Relaxed crystal structures

ScTiGe (Pnma), relaxed in PBEsol:
{"group": "Pnma", "cell": {"a": 6.987, "b": 3.766, "c": 8.228}, "sites": [["Sc", "4c", 0.045, 0.25, 0.1708], ["Ti", "4c", 0.1224, 0.25, 0.5589], ["Ge", "4c", 0.2483, 0.25, 0.8646]]}

TiTaNb (Pnma), relaxed in r2SCAN:
{"group": "Pnma", "cell": {"a": 6.629, "b": 3.306, "c": 9.708}, "sites": [["Ti", "4c", 0.135, 0.25, 0.577], ["Ta", "4c", 0.1306, 0.25, 0.2603], ["Nb", "4c", 0.112, 0.25, 0.912]]}

TiNbTc (Pnma), relaxed in r2SCAN:
{"group": "Pnma", "cell": {"a": 6.302, "b": 3.149, "c": 9.722}, "sites": [["Ti", "4c", 0.1248, 0.25, 0.5963], ["Tc", "4c", 0.1251, 0.25, 0.251], ["Nb", "4c", 0.126, 0.25, 0.9088]]}

TiVMo (Pnma), relaxed in r2SCAN:
{"group": "Pnma", "cell": {"a": 6.3, "b": 3.122, "c": 9.309}, "sites": [["Ti", "4c", 0.1412, 0.25, 0.5798], ["V", "4c", 0.1108, 0.25, 0.2507], ["Mo", "4c", 0.1244, 0.25, 0.9108]]}

TiNbPd (Pnma), relaxed in r2SCAN:
{"group": "Pnma", "cell": {"a": 6.145, "b": 3.361, "c": 9.663}, "sites": [["Ti", "4c", 0.1207, 0.25, 0.5892], ["Pd", "4c", 0.1266, 0.25, 0.2499], ["Nb", "4c", 0.1237, 0.25, 0.9197]]}
